Relaxed crystal structures

CaB2 (P6/mmm), relaxed in r2SCAN:
{"group": "P6/mmm", "cell": {"a": 3.22, "c": 4.071}, "sites": [["Ca", "1a", 0, 0, 0], ["B", "2d", "1/3", "2/3", 0.5]]}

MgB2 (I41/amd), relaxed in r2SCAN:
{"group": "I4_1/amd", "origin": 1, "cell": {"a": 3.23, "c": 10.745}, "sites": [["Mg", "4a", 0, 0, 0], ["B", "8e", 0, 0, 0.416]]}

MgB2 (Cmmm), relaxed in r2SCAN:
{"group": "Cmmm", "cell": {"a": 7.335, "b": 9.308, "c": 3.55}, "sites": [["Mg", "4g", 0.183, 0, 0], ["Mg", "4i", 0, 0.2993, 0], ["B", "4j", 0, 0.0941, 0.5], ["B", "8q", 0.2208, 0.1631, 0.5], ["B", "4h", 0.3847, 0, 0.5]]}

BeB2 (P63mc), relaxed in r2SCAN:
{"group": "P6_3mc", "cell": {"a": 2.962, "c": 6.035}, "sites": [["Be", "2b", "1/3", "2/3", 0.323], ["B", "2a", 0, 0, -0.0038], ["B", "2b", "1/3", "2/3", -0.0087]]}

BeB2 (R-3m), relaxed in r2SCAN:
{"group": "R-3m", "cell": {"a": 3.043, "c": 15.108}, "sites": [["Be", "6c", 0, 0, 0.0736], ["B", "6c", 0, 0, 0.3133], ["B", "6c", 0, 0, 0.1906]]}

BeB2 (Cmcm), relaxed in r2SCAN:
{"group": "Cmcm", "cell": {"a": 2.97, "b": 6.068, "c": 5.114}, "sites": [["Be", "4c", 0, 0.0895, 0.25], ["B", "8f", 0, 0.2278, 0.5893]]}

MgAl2 (Fd-3m), relaxed in r2SCAN:
{"group": "Fd-3m", "origin": 2, "cell": {"a": 7.612}, "sites": [["Mg", "8a", 0.125, 0.125, 0.125], ["Al", "16d", 0.5, 0.5, 0.5]]}
